Relaxed crystal structures

V2SiO5 (I41/amd), relaxed in r2SCAN:
{"group": "I4_1/amd", "origin": 2, "cell": {"a": 5.353, "c": 12.465}, "sites": [["V", "8c", 0, 0, 0], ["Si", "4b", 0, 0.25, 0.375], ["O", "4a", 0, 0.75, 0.125], ["O", "16h", 0, 0.0034, 0.696]]}

V2SiO5 (P-1), relaxed in r2SCAN:
{"group": "P-1", "cell": {"a": 7.474, "b": 8.092, "c": 5.8, "alpha": 90.49, "beta": 101.31, "gamma": 105.18}, "sites": [["V", "2i", 0.3294, 0.7079, 0.4603], ["V", "2i", 0.3106, 0.7031, 0.9537], ["V", "2i", 0.0936, 0.3825, 0.638], ["V", "2i", 0.0971, 0.9154, 0.1573], ["Si", "2i", 0.2939, 0.0598, 0.7056], ["Si", "2i", 0.2893, 0.3368, 0.1896], ["O", "2i", 0.1173, 0.1609, 0.1366], ["O", "2i", 0.1237, 0.6839, 0.178], ["O", "2i", 0.2746, 0.4519, 0.9588], ["O", "2i", 0.2813, 0.9385, 0.9295], ["O", "2i", 0.1109, 0.1419, 0.6625], ["O", "2i", 0.1176, 0.6315, 0.6375], ["O", "2i", 0.283, 0.4497, 0.4209], ["O", "2i", 0.2915, 0.9446, 0.4737], ["O", "2i", 0.4889, 0.2817, 0.2387], ["O", "2i", 0.4857, 0.2192, 0.757]]}

V2SiO5 (I41/amd), relaxed in r2SCANh:
{"group": "I4_1/amd", "origin": 2, "cell": {"a": 5.35, "c": 12.421}, "sites": [["V", "8c", 0, 0, 0], ["Si", "4b", 0, 0.25, 0.375], ["O", "4a", 0, 0.75, 0.125], ["O", "16h", 0, 0.0035, 0.6959]]}

V2SiO5 (P-1), relaxed in r2SCANh:
{"group": "P-1", "cell": {"a": 7.432, "b": 8.108, "c": 5.815, "alpha": 90.69, "beta": 101.4, "gamma": 105.23}, "sites": [["V", "2i", 0.3301, 0.7081, 0.4597], ["V", "2i", 0.3099, 0.7027, 0.9532], ["V", "2i", 0.0961, 0.3823, 0.636], ["V", "2i", 0.1012, 0.9179, 0.1592], ["Si", "2i", 0.2934, 0.0595, 0.7072], ["Si", "2i", 0.2887, 0.337, 0.1874], ["O", "2i", 0.1164, 0.1607, 0.1344], ["O", "2i", 0.1244, 0.6867, 0.1784], ["O", "2i", 0.2736, 0.4518, 0.9583], ["O", "2i", 0.2819, 0.9385, 0.9298], ["O", "2i", 0.1095, 0.1406, 0.6645], ["O", "2i", 0.1184, 0.6309, 0.6365], ["O", "2i", 0.2829, 0.4496, 0.4179], ["O", "2i", 0.2921, 0.945, 0.4762], ["O", "2i", 0.4889, 0.2822, 0.2376], ["O", "2i", 0.4854, 0.2192, 0.7576]]}

LaGdO2 (R-3m), relaxed in r2SCAN:
{"group": "R-3m", "cell": {"a": 3.508, "c": 17.949}, "sites": [["La", "3a", 0, 0, 0], ["Gd", "3b", 0, 0, 0.5], ["O", "6c", 0, 0, 0.2347]]}

Fe3Si2O8 (P21/c), relaxed in r2SCANh:
{"group": "P2_1/c", "cell": {"a": 5.786, "b": 4.812, "c": 10.149, "beta": 91.09}, "sites": [["Fe", "2a", 0, 0, 0], ["Fe", "4e", 0.2601, 0.001, 0.7266], ["Si", "4e", 0.2484, 0.5562, 0.9034], ["O", "4e", 0.0288, 0.7217, 0.8297], ["O", "4e", 0.235, 0.2234, 0.894], ["O", "4e", 0.2399, 0.6704, 0.0534], ["O", "4e", 0.4557, 0.6941, 0.8179]]}

La2GdO3 (P-3m1), relaxed in r2SCAN:
{"group": "P-3m1", "cell": {"a": 3.553, "c": 8.895}, "sites": [["La", "2d", "1/3", "2/3", 0.3307], ["Gd", "1a", 0, 0, 0], ["O", "1b", 0, 0, 0.5], ["O", "2d", "1/3", "2/3", 0.861]]}

La2CoO4 (Cmce), relaxed in r2SCAN:
{"group": "Cmce", "cell": {"a": 5.431, "b": 12.629, "c": 5.624}, "sites": [["La", "8f", 0, 0.1378, 0.4848], ["Co", "4a", 0, 0, 0], ["O", "8e", 0.25, 0.4853, 0.25], ["O", "8f", 0, 0.1808, 0.0596]]}

Sr2TiO4 (I4/mmm), no spin, relaxed in r2SCAN:
{"group": "I4/mmm", "cell": {"a": 3.889, "c": 12.585}, "sites": [["Sr", "4e", 0, 0, 0.3547], ["Ti", "2a", 0, 0, 0], ["O", "4c", 0, 0.5, 0], ["O", "4e", 0, 0, 0.1579]]}

SrO (Fm-3m), no spin, relaxed in r2SCAN:
{"group": "Fm-3m", "cell": {"a": 5.16}, "sites": [["Sr", "4a", 0, 0, 0], ["O", "4b", 0.5, 0.5, 0.5]]}
